Relaxed point defects in CaNbO4 (P-1)

Each is one defect in a periodic cell, named by the atoms that it adds and removes. Nearby atoms may have rearranged, and its site needn't be the most stable one. Unless it was free, the lattice is the bulk crystal's, which may come from another functional.

One O vacancy (Ca12Nb12O47, charge +3, atomic moments summing to 2.5 μB), loosely relaxed in r2SCAN:
71
Lattice="-3.4065 7.3209 5.962 -10.5776 -0.011 -0.0465 0.0448 -8.7931 5.9364" pbc="T T T"
Nb -1.291 -0.244 0.766
Nb -6.692 -0.091 1.322
O -0.737 -1.163 2.244
O -2.119 1.117 2.346
O -6.016 -1.399 2.396
O -7.278 0.954 2.973
O -8.578 3.306 3.516
O -7.829 -4.565 3.551
O -2.466 -4.511 3.577
O -3.806 -2.198 3.588
O -1.764 0.931 3.603
O -9.267 -2.293 3.678
O -3.303 3.101 3.722
Ca -6.316 -6.209 4.46
Ca -1.015 -6.183 4.532
Ca -10.959 -0.844 4.464
Ca -4.994 4.54 4.501
Ca -5.578 -0.849 4.571
Nb -7.894 2.006 4.599
Ca -10.276 4.636 4.57
Nb -3.274 -3.242 4.977
Nb -8.68 -3.2 5.149
O -9.414 0.766 5.199
Nb -2.724 2.194 5.198
O -4.777 -4.639 5.39
O -6.457 3.023 5.404
O -10.061 -4.615 5.526
O -4.087 0.732 5.501
O -3.52 6.14 5.464
O -7.116 -2.187 5.737
O -1.837 -2.165 5.732
O -11.767 3.257 5.747
O -8.932 6.14 5.73
O -2.524 -7.584 5.772
O -7.737 -7.466 5.818
O -6.798 0.602 6.045
O -7.432 -4.669 6.115
O -12.023 0.727 6.08
O -6.235 6.004 6.134
O -2.133 -4.679 6.165
O -9.073 3.114 6.15
O -10.453 -7.588 6.341
O -4.486 -2.239 6.322
O -9.772 -2.217 6.462
O -3.901 3.131 6.466
O -11.546 6.232 6.483
Nb -10.428 1.796 6.596
O -5.122 -7.637 6.679
Nb -5.866 -3.653 6.701
Nb -5.382 1.679 6.801
Nb -11.275 -3.614 6.873
Ca -8.974 -6.003 7.275
Ca -7.717 4.61 7.303
Ca -3.588 -6.007 7.391
Ca -2.948 -0.664 7.367
Ca -8.237 -0.641 7.395
Ca -13.013 4.717 7.382
O -9.782 0.952 8.083
O -5.28 -4.556 8.174
O -4.794 0.661 8.205
O -6.283 2.901 8.173
O -11.541 2.956 8.242
O -10.734 -4.655 8.26
O -12.084 -2.353 8.279
O -6.728 -2.292 8.302
O -6.442 -2.51 9.575
O -11.678 -2.45 9.646
O -13.142 -0.194 9.609
O -8.175 -0.482 9.741
Nb -12.564 -1.214 11.017
Nb -7.53 -1.33 11.225

One interstitial Ca atom (Ca13Nb12O48, charge +2), loosely relaxed in r2SCAN:
73
Lattice="-3.4065 7.3209 5.962 -10.5776 -0.011 -0.0465 0.0448 -8.7931 5.9364" pbc="T T T"
Nb -6.576 -0.213 0.824
Nb -1.25 -0.146 0.906
O -0.663 -1.163 2.294
O -5.853 -0.988 2.326
O -7.488 1.051 2.275
O -2.179 1.064 2.276
Ca -5.388 1.821 3.016
O -3.427 3.058 3.549
O -2.426 -4.452 3.558
O -7.634 -4.399 3.599
O -4.03 -2.32 3.644
O -9.213 -2.243 3.63
O -1.797 0.943 3.647
O -8.691 3.054 3.646
O -7.268 0.772 3.692
Ca -0.89 -6.124 4.416
Ca -6.253 -6.124 4.496
Ca -10.952 -0.808 4.491
Ca -10.326 4.573 4.49
Ca -5.715 -0.957 4.64
Ca -5.009 4.695 4.595
Nb -8.599 -3.276 5.001
Nb -3.312 -3.28 5.017
Nb -2.716 2.154 5.019
O -4.389 0.923 5.135
Nb -8.124 2.111 5.102
O -9.98 -4.628 5.45
O -9.547 0.738 5.51
O -6.512 3.166 5.51
O -8.807 6.134 5.494
O -3.496 6.141 5.526
O -2.381 -7.512 5.629
O -4.689 -4.665 5.574
O -11.828 3.22 5.635
O -7.66 -7.573 5.667
O -1.882 -2.138 5.712
O -7.16 -2.22 5.805
O -1.98 -4.653 6
O -7.359 -4.722 6.13
O -12.236 0.727 6.163
O -6.886 0.705 6.21
O -11.457 6.021 6.198
O -6.15 6.088 6.208
O -10.339 -7.602 6.342
O -9.792 -2.203 6.346
O -4.502 -2.275 6.411
O -9.193 3.133 6.436
O -3.884 3.149 6.358
O -4.987 -7.599 6.559
Nb -11.178 -3.542 6.778
Nb -10.695 1.751 6.842
Nb -5.355 1.796 6.772
Nb -5.942 -3.634 6.875
Ca -3.299 -5.965 7.13
Ca -8.924 -6.04 7.305
Ca -12.98 4.676 7.336
Ca -7.669 4.725 7.345
Ca -2.975 -0.762 7.393
Ca -8.323 -0.701 7.384
O -4.618 0.775 8.089
O -6.237 3.009 8.15
O -10.605 -4.589 8.164
O -12.155 -2.448 8.209
O -10.092 0.73 8.225
O -11.477 3.043 8.208
O -5.463 -4.755 8.289
O -6.8 -2.377 8.254
O -11.765 -2.577 9.576
O -6.408 -2.479 9.626
O -13.198 -0.299 9.568
O -8.006 -0.297 9.653
Nb -12.593 -1.307 10.963
Nb -7.304 -1.279 11.019

One interstitial Nb atom (Ca12Nb13O48, charge +1), loosely relaxed in r2SCAN:
73
Lattice="-3.4065 7.3209 5.962 -10.5776 -0.011 -0.0465 0.0448 -8.7931 5.9364" pbc="T T T"
Nb -6.552 -0.199 0.637
Nb -1.321 -0.287 0.791
O -7.939 1.034 1.589
O -5.882 -1.003 2.146
Nb -6.746 2.489 2.119
O -2.014 1.081 2.217
O -0.788 -1.269 2.274
O -8.426 3.016 3.433
O -1.67 0.929 3.604
O -3.266 3.006 3.636
O -7.688 -4.499 3.681
O -2.617 -4.518 3.725
O -4.243 -2.399 3.746
O -9.185 -2.289 3.694
O -6.354 1.525 3.774
Ca -10.327 4.63 4.447
Ca -1.066 -6.207 4.523
Ca -6.026 -6.102 4.456
Ca -10.966 -0.839 4.478
Ca -5.686 -0.73 4.511
Ca -4.769 4.521 4.618
Nb -2.655 2.025 5.046
Nb -7.863 2.091 5.043
Nb -8.623 -3.335 5.065
Nb -3.538 -3.335 5.155
O -8.676 6.36 5.26
O -9.346 0.805 5.378
O -2.539 -7.742 5.546
O -10.075 -4.642 5.506
O -4.101 0.716 5.549
O -3.408 6.048 5.641
O -2.017 -2.144 5.719
O -11.808 3.209 5.684
O -4.921 -4.509 5.808
O -7.121 -2.353 5.817
O -6.534 3.256 5.841
O -6.14 5.918 6.01
O -10.482 -7.651 6.133
O -2.147 -4.697 6.123
O -11.962 0.672 6.135
O -11.38 5.969 6.09
O -6.806 0.678 6.198
O -9.14 3.241 6.187
O -9.886 -2.183 6.284
O -3.838 3.114 6.396
O -4.638 -2.137 6.611
O -5.465 -7.173 6.811
O -7.471 -4.883 6.819
Nb -11.346 -3.471 6.755
Nb -10.543 1.872 6.763
Nb -5.311 1.833 6.873
Ca -9.553 -6.071 7.335
Ca -3.456 -6.129 7.286
Ca -8.381 -0.682 7.34
Ca -3.046 -0.634 7.345
Ca -12.936 4.698 7.328
Nb -6.048 -3.215 7.445
Ca -7.626 4.723 7.384
O -10.776 -4.474 8.207
O -12.344 -2.453 8.17
O -9.787 0.953 8.153
O -4.715 0.836 8.262
O -11.431 2.993 8.258
O -6.272 2.995 8.287
O -5.387 -4.827 8.414
O -7.631 -2.59 8.427
O -5.375 -2.355 9.253
O -12.146 -2.785 9.54
O -13.255 -0.26 9.496
O -7.727 -0.167 9.586
Nb -6.957 -1.686 10.274
Nb -12.587 -1.275 10.836
O -10.861 -0.471 10.931

One interstitial Nb atom (Ca12Nb13O48, charge +3), loosely relaxed in r2SCAN:
73
Lattice="-3.4065 7.3209 5.962 -10.5776 -0.011 -0.0465 0.0448 -8.7931 5.9364" pbc="T T T"
Nb -1.316 -0.309 0.697
Nb -6.35 -0.204 0.724
O -5.743 -1.175 2.124
O -0.767 -1.228 2.209
O -2.012 1.091 2.171
O -7.794 0.747 2.258
Ca -10.385 1.929 2.501
O -8.389 2.992 3.288
O -7.087 0.829 3.522
O -7.643 -4.408 3.611
O -1.651 0.936 3.578
O -3.318 3.022 3.585
O -2.599 -4.596 3.713
O -4.123 -2.458 3.737
O -9.18 -2.206 3.655
Ca -6.067 -6.019 4.367
Ca -10.256 4.765 4.449
Ca -0.966 -6.166 4.531
Ca -11.044 -0.945 4.516
Ca -5.663 -0.876 4.498
Ca -4.8 4.531 4.502
Nb -8.641 -3.276 5.023
Nb -7.904 2.081 4.997
Nb -2.711 2.079 5.034
Nb -3.455 -3.375 5.17
O -9.515 0.894 5.198
O -8.641 6.436 5.245
O -10.126 -4.519 5.364
O -4.164 0.756 5.444
O -2.46 -7.758 5.463
O -3.365 6.137 5.5
O -6.464 3.188 5.626
O -11.804 3.265 5.58
O -7.614 -7.355 5.784
O -7.1 -2.261 5.821
O -1.965 -2.227 5.797
O -4.892 -4.52 5.872
O -6.124 5.889 5.91
O -12.05 0.731 6.119
O -6.856 0.717 6.111
O -9.111 3.25 6.11
O -11.319 6.148 6.129
O -2.118 -4.741 6.176
O -10.412 -7.622 6.325
O -9.845 -2.199 6.31
O -3.833 3.125 6.385
O -7.519 -4.711 6.471
O -4.579 -2.111 6.549
Nb -10.593 1.909 6.7
Nb -11.248 -3.596 6.808
Nb -5.291 1.786 6.844
O -5.502 -7.198 7.041
Ca -3.522 -6.146 7.264
Ca -8.403 -0.689 7.319
Ca -12.885 4.743 7.306
Nb -6.018 -3.149 7.35
Ca -2.953 -0.676 7.435
Ca -7.511 4.632 7.361
Nb -7.076 -6.106 7.641
O -9.822 0.968 8.071
O -10.751 -4.657 8.249
O -12.025 -2.293 8.218
O -4.665 0.778 8.21
O -11.38 3.087 8.187
O -6.244 2.91 8.274
O -5.745 -4.912 8.398
O -7.606 -2.569 8.41
O -5.312 -2.352 9.132
O -11.611 -2.355 9.583
O -13.099 -0.156 9.617
O -7.769 -0.157 9.585
Nb -6.917 -1.668 10.183
Nb -12.515 -1.158 11.006

One interstitial Nb atom (Ca12Nb13O48, charge +5), loosely relaxed in r2SCAN:
73
Lattice="-3.4065 7.3209 5.962 -10.5776 -0.011 -0.0465 0.0448 -8.7931 5.9364" pbc="T T T"
Nb -1.387 -0.27 0.813
Nb -6.634 -0.34 1.025
O -0.612 -1.088 2.239
O -2.061 1.136 2.235
O -6.001 -1.474 2.289
Ca -10.404 2.041 2.351
O -7.331 0.753 2.815
O -8.351 2.995 3.119
O -7.72 -4.514 3.536
O -6.238 1.509 3.465
O -2.442 -4.54 3.627
O -9.382 -2.408 3.644
O -3.762 -2.21 3.63
O -1.588 1.045 3.605
O -3.408 3.056 3.638
Ca -6.19 -6.082 4.289
Ca -5.492 -0.79 4.445
Ca -1.008 -6.166 4.535
Ca -10.956 -0.859 4.508
Ca -4.98 4.516 4.509
Ca -10.422 4.763 4.567
Nb -7.862 2.047 4.862
Nb -8.713 -3.433 4.965
Nb -3.198 -3.269 5.01
Nb -2.714 2.108 5.042
O -9.405 0.85 5.13
O -3.562 6.196 5.41
O -10.127 -4.633 5.48
O -4.752 -4.549 5.457
O -4.064 0.71 5.513
O -7.055 -2.324 5.556
O -11.845 3.276 5.625
O -8.88 6.282 5.57
O -2.705 -7.598 5.726
O -6.519 3.164 5.672
O -1.783 -2.169 5.788
O -9.103 3.224 5.917
O -6.817 0.66 5.966
O -11.97 0.733 6.091
O -6.217 5.92 6.109
O -10.661 -7.569 6.228
O -7.356 -4.851 6.2
O -2.086 -4.662 6.22
O -7.975 -7.457 6.28
O -11.537 6.085 6.257
O -9.67 -2.31 6.407
O -4.401 -2.175 6.383
O -3.898 3.103 6.391
Nb -10.534 1.913 6.634
Nb -5.859 -3.385 6.654
O -5.532 -7.342 6.804
Nb -5.306 1.723 6.819
Nb -11.202 -3.553 6.89
Ca -3.57 -6.048 7.322
Ca -8.264 -0.688 7.266
Ca -13.015 4.614 7.337
Ca -2.876 -0.6 7.41
Ca -7.633 4.543 7.358
Nb -6.985 -6.157 7.618
O -9.656 1.046 7.979
O -5.606 -4.807 8.097
O -6.701 -2.319 8.149
O -11.385 3.043 8.114
O -4.748 0.684 8.204
O -6.228 2.891 8.223
O -11.953 -2.186 8.265
O -10.784 -4.585 8.363
O -6.302 -2.525 9.497
O -8.123 -0.424 9.597
O -11.644 -2.283 9.653
O -13.083 -0.101 9.663
Nb -7.307 -1.466 10.832
Nb -12.666 -1.182 11.057

One interstitial Nb atom (Ca12Nb13O48, charge +2, atomic moments summing to 0.9 μB), loosely relaxed in r2SCAN:
73
Lattice="-3.4065 7.3209 5.962 -10.5776 -0.011 -0.0465 0.0448 -8.7931 5.9364" pbc="T T T"
Nb -1.329 -0.301 0.702
Nb -6.374 -0.196 0.726
O -5.73 -1.149 2.13
O -0.77 -1.215 2.219
O -1.971 1.132 2.165
O -7.835 0.717 2.282
Ca -10.288 1.931 2.442
O -8.394 3.01 3.376
O -7.085 0.83 3.534
O -7.639 -4.407 3.611
O -1.595 0.983 3.571
O -3.342 3.021 3.578
O -2.56 -4.578 3.711
O -4.135 -2.467 3.739
O -9.171 -2.216 3.656
Ca -6.092 -6.029 4.411
Ca -0.962 -6.181 4.532
Ca -11.023 -0.935 4.519
Ca -5.663 -0.875 4.507
Ca -4.837 4.538 4.493
Ca -10.237 4.744 4.453
Nb -8.621 -3.28 5.035
Nb -7.903 2.088 5.011
Nb -2.7 2.089 5.021
Nb -3.451 -3.381 5.172
O -8.663 6.424 5.244
O -9.5 0.867 5.251
O -10.109 -4.532 5.365
O -4.146 0.756 5.435
O -2.484 -7.743 5.491
O -3.39 6.112 5.512
O -11.794 3.256 5.581
O -7.661 -7.402 5.732
O -6.457 3.194 5.661
O -7.105 -2.231 5.827
O -1.947 -2.23 5.785
O -4.848 -4.55 5.854
O -6.144 5.901 5.923
O -12.054 0.726 6.119
O -6.824 0.709 6.124
O -11.335 6.124 6.116
O -2.107 -4.751 6.176
O -9.112 3.236 6.158
O -10.434 -7.636 6.28
O -9.838 -2.204 6.314
O -7.443 -4.683 6.39
O -3.818 3.131 6.376
O -4.563 -2.141 6.56
Nb -10.592 1.89 6.716
Nb -11.238 -3.609 6.798
Nb -5.279 1.791 6.838
O -5.518 -7.202 6.941
Ca -3.551 -6.147 7.252
Ca -8.398 -0.675 7.317
Ca -12.887 4.746 7.307
Nb -6.04 -3.153 7.379
Ca -2.96 -0.688 7.415
Ca -7.523 4.635 7.37
Nb -7.127 -6.117 7.613
O -9.853 0.944 8.101
O -10.729 -4.66 8.243
O -12.04 -2.322 8.201
O -4.647 0.792 8.21
O -11.381 3.089 8.187
O -6.212 2.93 8.272
O -5.791 -4.81 8.425
O -7.632 -2.549 8.422
O -5.331 -2.277 9.159
O -11.63 -2.404 9.568
O -13.114 -0.188 9.584
O -7.775 -0.131 9.592
Nb -6.938 -1.652 10.192
Nb -12.531 -1.196 10.974

One interstitial Nb atom (Ca12Nb13O48, charge +4, atomic moments summing to 0.9 μB), loosely relaxed in r2SCAN:
73
Lattice="-3.4065 7.3209 5.962 -10.5776 -0.011 -0.0465 0.0448 -8.7931 5.9364" pbc="T T T"
Nb -1.369 -0.25 0.813
Nb -6.626 -0.281 1.017
O -0.611 -1.091 2.243
O -2.029 1.164 2.239
O -5.951 -1.382 2.298
Ca -10.357 2.037 2.399
O -7.518 0.717 2.834
O -8.317 3.061 3.177
O -6.296 1.415 3.397
O -7.706 -4.514 3.538
O -2.436 -4.53 3.62
O -3.779 -2.212 3.641
O -1.578 1.053 3.62
O -3.419 3.057 3.647
O -9.341 -2.401 3.652
Ca -6.193 -6.099 4.312
Ca -1.004 -6.17 4.537
Ca -10.949 -0.868 4.512
Ca -5.527 -0.811 4.477
Ca -5.017 4.539 4.493
Ca -10.402 4.765 4.572
Nb -7.882 2.073 4.837
Nb -8.677 -3.431 4.98
Nb -3.216 -3.276 5.015
Nb -2.722 2.114 5.049
O -9.45 0.886 5.095
O -4.751 -4.551 5.447
O -3.568 6.197 5.404
O -10.107 -4.632 5.477
O -4.081 0.714 5.505
O -7.062 -2.323 5.615
O -11.842 3.275 5.625
O -8.879 6.222 5.577
O -2.642 -7.574 5.734
O -6.512 3.172 5.656
O -1.787 -2.175 5.784
O -6.833 0.668 5.961
O -9.104 3.217 5.963
O -7.928 -7.44 6.145
O -11.99 0.728 6.099
O -6.224 5.961 6.133
O -7.327 -4.861 6.181
O -2.079 -4.669 6.204
O -11.531 6.102 6.236
O -10.599 -7.571 6.258
O -9.681 -2.303 6.402
O -4.401 -2.207 6.417
O -3.892 3.104 6.405
O -5.402 -7.385 6.62
Nb -10.539 1.898 6.638
Nb -5.862 -3.434 6.723
Nb -5.326 1.734 6.808
Nb -11.198 -3.561 6.878
Ca -3.567 -6.039 7.318
Ca -8.239 -0.71 7.279
Ca -12.993 4.631 7.335
Ca -7.651 4.575 7.349
Ca -2.9 -0.611 7.395
Nb -6.988 -6.253 7.587
O -9.676 1.009 7.978
O -5.572 -4.809 8.115
O -11.376 3.046 8.116
O -6.718 -2.32 8.191
O -11.966 -2.201 8.242
O -4.771 0.691 8.196
O -6.233 2.91 8.215
O -10.784 -4.591 8.357
O -6.388 -2.51 9.562
O -11.627 -2.291 9.626
O -8.107 -0.422 9.592
O -13.118 -0.13 9.634
Nb -7.363 -1.405 10.918
Nb -12.653 -1.198 11.03

One interstitial Nb atom (Ca12Nb13O48, charge -2, atomic moments summing to 0.9 μB), loosely relaxed in r2SCAN:
73
Lattice="-3.4065 7.3209 5.962 -10.5776 -0.011 -0.0465 0.0448 -8.7931 5.9364" pbc="T T T"
Nb -6.44 -0.212 0.745
Nb -1.212 -0.167 0.696
O -2.299 0.863 2.119
O -5.777 -1.089 2.217
O -0.558 -1.081 2.174
O -7.257 1.042 2.195
O -2.035 0.645 3.517
O -3.479 2.866 3.471
O -8.685 3.142 3.472
O -7.016 0.922 3.606
O -2.091 -4.162 3.651
O -4.059 -2.357 3.684
O -9.304 -2.327 3.812
O -6.991 -4.162 4.059
Ca -6.108 -6.227 4.409
Ca -4.813 4.596 4.406
Ca -11.044 -0.89 4.481
Ca -0.782 -6.052 4.593
Ca -5.751 -0.906 4.558
Ca -10.304 4.537 4.666
Nb -2.774 1.973 4.904
Nb -8.368 -3.449 4.974
Nb -8.112 2.091 4.953
Nb -3.417 -3.376 5.067
O -4.513 -4.846 5.298
O -9.481 0.739 5.326
O -11.852 3.077 5.264
O -8.643 6.04 5.429
O -3.307 6.044 5.381
O -7.672 -7.689 5.489
O -2.402 -7.601 5.479
O -4.277 0.693 5.537
O -9.598 -4.822 5.63
O -6.62 3.233 5.642
O -2.015 -2.092 5.945
O -6.019 5.979 5.937
O -7.304 -2.095 6.042
O -10.38 -7.68 6.107
O -4.999 -7.696 6.052
O -12.168 0.624 6.074
O -6.901 0.784 6.193
O -3.905 3.151 6.199
O -11.33 5.946 6.223
O -9.266 3.136 6.343
O -2.089 -4.606 6.362
O -4.685 -2.246 6.385
Nb -5.376 1.892 6.802
O -7.454 -4.491 6.937
O -10.121 -2.345 6.867
Nb -10.859 1.894 6.888
Ca -8.807 -6.534 7.096
Ca -3.659 -6.163 7.126
Ca -8.504 -0.518 7.253
Ca -12.989 4.705 7.332
Ca -7.579 4.731 7.287
Ca -3.258 -0.581 7.363
Nb -11.954 -3.206 7.463
Nb -6.022 -3.024 7.585
Nb -9.072 -3.737 7.825
O -12.022 2.787 7.944
O -5.175 -4.545 8.087
O -10.767 -4.65 8.215
O -10.063 0.802 8.164
O -5.971 3.241 8.245
O -4.746 0.951 8.252
O -2.801 -2.688 8.566
O -7.89 -2.635 8.814
O -5.604 -2.077 9.22
O -11.052 -2.376 9.415
O -7.771 -0.14 9.417
O -13.1 -0.185 9.477
Nb -12.428 -1.556 10.493
Nb -7.193 -1.433 10.586

One interstitial O atom (Ca12Nb12O49, charge +2), loosely relaxed in r2SCAN:
73
Lattice="-3.4065 7.3209 5.962 -10.5776 -0.011 -0.0465 0.0448 -8.7931 5.9364" pbc="T T T"
Nb -6.693 -0.187 0.929
Nb -1.328 -0.186 0.866
O -0.732 -1.22 2.245
O -6.053 -1.174 2.325
O -2.229 0.999 2.278
O -7.608 1.061 2.285
O -7.937 3.317 3.427
O -7.646 -4.438 3.57
O -9.246 -2.297 3.615
O -3.953 -2.284 3.626
O -1.833 0.849 3.643
O -7.147 0.902 3.619
O -2.402 -4.465 3.655
O -3.379 3.031 3.679
O -8.185 4.58 3.961
Ca -6.27 -6.17 4.465
Ca -10.934 -0.855 4.475
Ca -5.629 -0.847 4.547
Ca -0.974 -6.156 4.569
Ca -4.978 4.494 4.581
Ca -10.5 4.651 4.578
Nb -8.593 -3.297 4.998
Nb -3.298 -3.266 5.025
Nb -2.716 2.027 5.05
Nb -7.875 1.969 5.114
O -9.408 0.727 5.402
O -10.007 -4.657 5.48
O -4.723 -4.662 5.469
O -4.163 0.708 5.541
O -3.589 6.133 5.452
O -8.928 6.157 5.607
O -7.77 -7.557 5.667
O -2.5 -7.539 5.689
O -7.146 -2.179 5.732
O -1.853 -2.175 5.722
O -11.858 3.171 5.668
O -6.495 3.16 5.783
O -7.344 -4.737 6.068
O -12.039 0.648 6.144
O -9.169 3.159 6.088
O -6.241 6.056 6.077
O -2.074 -4.685 6.186
O -6.827 0.683 6.215
O -11.556 6.054 6.206
O -10.438 -7.617 6.338
O -9.797 -2.249 6.33
O -5.144 -7.564 6.43
O -4.53 -2.214 6.352
O -3.864 3.099 6.434
Nb -5.886 -3.621 6.744
Nb -10.593 1.798 6.741
Nb -11.189 -3.61 6.831
Nb -5.269 1.784 6.912
Ca -8.897 -6.038 7.201
Ca -3.571 -6.018 7.349
Ca -8.344 -0.754 7.338
Ca -2.984 -0.708 7.346
Ca -12.994 4.643 7.345
Ca -7.72 4.679 7.325
O -9.869 0.863 8.143
O -10.52 -4.615 8.23
O -5.161 -4.425 8.222
O -7.242 -2.761 8.195
O -12.124 -2.397 8.192
O -11.395 3.041 8.154
O -4.714 0.734 8.285
O -6.195 3 8.252
O -7.066 -3.153 9.52
O -11.781 -2.517 9.569
O -7.954 -0.456 9.594
O -13.242 -0.276 9.551
Nb -12.676 -1.297 10.945
Nb -7.456 -1.27 11.145

One interstitial O atom (Ca12Nb12O49, charge -2), loosely relaxed in r2SCAN:
73
Lattice="-3.4065 7.3209 5.962 -10.5776 -0.011 -0.0465 0.0448 -8.7931 5.9364" pbc="T T T"
Nb -6.577 -0.139 0.854
Nb -1.301 -0.148 0.913
O -7.46 1.091 2.245
O -5.976 -1.15 2.251
O -0.669 -1.146 2.306
O -2.268 0.993 2.313
O -7.755 -4.533 3.549
O -2.482 -4.488 3.648
O -9.35 -2.432 3.568
O -4.048 -2.345 3.612
O -7.088 0.918 3.625
O -1.906 0.815 3.689
O -8.734 3.04 3.686
O -3.32 3.099 3.652
Ca -6.205 -6.166 4.476
Ca -11.002 -0.9 4.535
Ca -5.655 -0.829 4.517
Ca -10.339 4.583 4.494
Ca -5.019 4.572 4.548
Ca -1 -6.147 4.574
Nb -8.613 -3.328 5.007
Nb -3.469 -3.323 5.074
Nb -8.049 2.047 5.051
Nb -2.732 2.086 5.059
O -9.524 0.719 5.388
O -10.066 -4.667 5.534
O -7.225 -2.11 5.54
O -4.209 0.749 5.496
O -8.793 6.093 5.472
O -7.729 -7.544 5.648
O -4.769 -4.688 5.566
O -11.806 3.151 5.628
O -3.515 6.115 5.556
O -6.567 3.199 5.68
O -2.475 -7.529 5.76
O -1.981 -2.19 5.763
O -7.332 -4.759 5.874
O -2.141 -4.696 6.163
O -9.914 -2.199 6.242
O -12.162 0.632 6.185
O -6.848 0.666 6.227
O -6.168 6.023 6.224
O -11.451 6.052 6.156
O -5.087 -7.623 6.346
O -4.65 -2.23 6.267
O -10.38 -7.597 6.395
O -9.177 3.054 6.444
O -3.911 3.168 6.356
Nb -11.276 -3.568 6.798
Nb -10.637 1.674 6.822
Nb -5.362 1.808 6.828
Nb -6.168 -3.529 7.037
Ca -3.666 -6.034 7.322
Ca -8.807 -5.812 7.333
Ca -12.968 4.664 7.283
Ca -7.707 4.658 7.333
Ca -8.219 -0.966 7.39
Ca -3.191 -0.765 7.389
O -7.874 -3.327 7.866
O -11.554 2.933 8.134
O -10.703 -4.585 8.214
O -12.178 -2.367 8.214
O -9.972 0.658 8.182
O -4.628 0.93 8.249
O -6.244 2.996 8.232
O -5.356 -4.666 8.254
O -5.777 -1.818 8.318
O -11.768 -2.509 9.582
O -7.938 -0.37 9.58
O -13.32 -0.33 9.594
O -6.016 -2.239 9.676
Nb -7.29 -1.37 10.967
Nb -12.643 -1.295 10.989

One interstitial O atom (Ca12Nb12O49, charge -4), loosely relaxed in r2SCAN:
73
Lattice="-3.4065 7.3209 5.962 -10.5776 -0.011 -0.0465 0.0448 -8.7931 5.9364" pbc="T T T"
Nb -6.617 -0.196 0.836
Nb -1.484 -0.137 1.023
O -2.798 0.74 1.928
O -5.959 -1.177 2.245
O -0.749 -1.278 2.299
O -7.548 0.957 2.269
O -2.506 -4.569 3.546
O -3.885 -2.323 3.476
O -7.612 -4.428 3.642
O -9.18 -2.31 3.648
O -3.239 3.215 3.582
O -7.227 0.77 3.653
O -8.736 2.951 3.658
O -11.823 1.115 3.917
Ca -5.032 4.669 4.298
Ca -0.96 -6.15 4.427
Ca -10.872 -0.882 4.483
Ca -5.64 -0.826 4.463
Ca -10.333 4.488 4.543
Ca -6.26 -6.133 4.627
Nb -2.559 2.027 4.843
Nb -3.343 -3.282 4.946
Nb -8.515 -3.309 5.102
Nb -8.034 2.034 5.085
O -2.343 -7.721 5.225
O -4.17 0.836 5.202
O -10.06 -4.655 5.441
O -8.901 6.036 5.548
O -3.543 6.064 5.522
O -4.729 -4.581 5.57
O -9.471 0.644 5.611
O -6.511 3.163 5.589
O -7.797 -7.579 5.71
O -1.839 -2.227 5.674
O -11.807 3.173 5.745
O -7.099 -2.155 5.771
O -4.518 -2.096 6.017
O -7.425 -4.678 6.115
O -2.113 -4.743 6.137
O -6.772 0.65 6.119
O -6.192 5.971 6.064
O -5.122 -7.644 6.23
O -11.511 6.012 6.194
O -9.796 -2.267 6.358
O -9.161 3.081 6.375
O -3.838 3.121 6.396
O -10.452 -7.671 6.481
O -12.258 0.662 6.535
Nb -5.216 1.809 6.691
Nb -11.222 -3.643 6.782
Nb -10.711 1.69 6.881
Nb -5.768 -3.434 7.118
Ca -7.681 4.663 7.229
Ca -8.837 -6.061 7.314
Ca -3.706 -6.069 7.311
Ca -8.321 -0.696 7.291
Ca -13.003 4.635 7.336
Ca -3.161 -0.944 7.51
O -5.614 -5.031 8.094
O -4.624 0.793 8.106
O -6.276 2.901 8.121
O -10.596 -4.632 8.191
O -7.388 -2.731 8.205
O -12.019 -2.394 8.217
O -11.389 3.085 8.23
O -9.97 0.815 8.317
O -4.661 -2.649 8.435
O -7.986 -0.395 9.502
O -7.075 -2.956 9.597
O -11.684 -2.538 9.61
O -13.298 -0.349 9.645
Nb -7.35 -1.397 10.894
Nb -12.74 -1.401 11.04

One interstitial O atom (Ca12Nb12O49, charge +1, atomic moments summing to 0.8 μB), loosely relaxed in r2SCAN:
73
Lattice="-3.4065 7.3209 5.962 -10.5776 -0.011 -0.0465 0.0448 -8.7931 5.9364" pbc="T T T"
Nb -6.612 -0.163 0.867
Nb -1.344 -0.184 0.901
O -5.977 -1.167 2.26
O -0.713 -1.178 2.296
O -7.672 0.958 2.268
O -2.22 1.04 2.299
O -8.224 3.148 3.485
O -2.458 -4.533 3.647
O -7.679 -4.442 3.598
O -9.285 -2.294 3.624
O -3.959 -2.325 3.608
O -7.213 0.801 3.607
O -1.816 0.902 3.668
O -3.4 3.106 3.685
O -8.031 4.451 3.753
Ca -6.277 -6.156 4.519
Ca -10.977 -0.859 4.507
Ca -5.611 -0.881 4.517
Ca -10.406 4.626 4.541
Ca -5.118 4.593 4.544
Ca -0.992 -6.208 4.562
Nb -8.63 -3.286 5.009
Nb -3.33 -3.304 5.023
Nb -2.732 2.092 5.038
Nb -7.897 1.836 5.15
O -10.049 -4.674 5.462
O -4.765 -4.64 5.513
O -9.439 0.644 5.471
O -4.188 0.749 5.479
O -8.86 6.139 5.498
O -3.573 6.091 5.528
O -7.793 -7.556 5.658
O -2.521 -7.538 5.737
O -7.178 -2.166 5.687
O -1.862 -2.214 5.715
O -6.515 3.095 5.729
O -11.848 3.197 5.669
O -9.169 3.087 6.105
O -11.483 6.039 6.15
O -7.406 -4.683 6.152
O -2.117 -4.726 6.18
O -6.814 0.612 6.243
O -12.085 0.667 6.165
O -6.221 6.032 6.185
O -10.448 -7.627 6.316
O -4.51 -2.22 6.32
O -5.159 -7.589 6.395
O -9.81 -2.288 6.38
O -3.856 3.109 6.482
Nb -11.231 -3.657 6.825
Nb -5.939 -3.563 6.826
Nb -10.631 1.794 6.779
Nb -5.257 1.79 6.893
Ca -8.938 -6.081 7.18
Ca -3.649 -6.055 7.342
Ca -3.003 -0.737 7.348
Ca -12.98 4.693 7.328
Ca -7.713 4.652 7.298
Ca -8.352 -0.769 7.376
O -10.578 -4.676 8.215
O -5.342 -4.566 8.231
O -12.167 -2.454 8.191
O -6.67 -2.218 8.194
O -9.932 0.866 8.183
O -6.266 2.931 8.242
O -11.421 3.051 8.177
O -4.667 0.754 8.263
O -11.789 -2.571 9.565
O -6.306 -2.349 9.573
O -13.267 -0.351 9.553
O -8.059 -0.339 9.609
Nb -12.672 -1.355 10.956
Nb -7.37 -1.312 10.99
